Relaxed structures from a DFT study of gaseous Ru(CO)2(CNMe); name: dicarbonyl(methyl isocyanide)ruthenium

They can include metastable forms and fragments. An ion may have rearranged or come apart. Learned potentials proposed many of the starting structures.

The neutral form of Ru(CO)2(CNMe) (4 C, 3 H, 1 N, 2 O and 1 Ru atoms, singlet), relaxed in ωB97X-D3(BJ):
11
pbc="F F F"
Ru -1.768 -0.121 0.664
C -1.114 -1.775 0.481
O -0.676 -2.835 0.354
C -3.302 -0.914 1.454
O -4.194 -1.437 1.944
C -0.033 0.61 -0.078
N 0.995 0.951 -0.491
C 2.278 1.313 -0.988
H 2.834 1.836 -0.209
H 2.163 1.963 -1.855
H 2.817 0.41 -1.277

The cation of Ru(CO)2(CNMe) (4 C, 3 H, 1 N, 2 O and 1 Ru atoms, charge +1, doublet), relaxed in ωB97X-D3(BJ):
11
pbc="F F F"
Ru -1.713 -0.203 0.673
C -1.049 -1.927 0.646
O -0.631 -2.978 0.625
C -3.412 -0.893 1.402
O -4.37 -1.313 1.816
C 0.057 0.515 -0.087
N 1.051 0.904 -0.513
C 2.292 1.386 -1.044
H 3.003 1.489 -0.226
H 2.115 2.352 -1.516
H 2.657 0.668 -1.777

The anion of Ru(CO)2(CNMe) (4 C, 3 H, 1 N, 2 O and 1 Ru atoms, charge -1, doublet), relaxed in ωB97X-D3(BJ):
11
pbc="F F F"
Ru -0.503 -1.766 0.457
C -0.049 -1.267 2.168
O 0.194 -0.806 3.21
C -2.298 -1.254 0.543
O -3.334 -0.725 0.641
C 0.836 -0.807 -0.444
N 1.517 0.074 -0.953
C 1.002 1.377 -1.33
H -0.082 1.439 -1.18
H 1.232 1.579 -2.382
H 1.486 2.155 -0.73
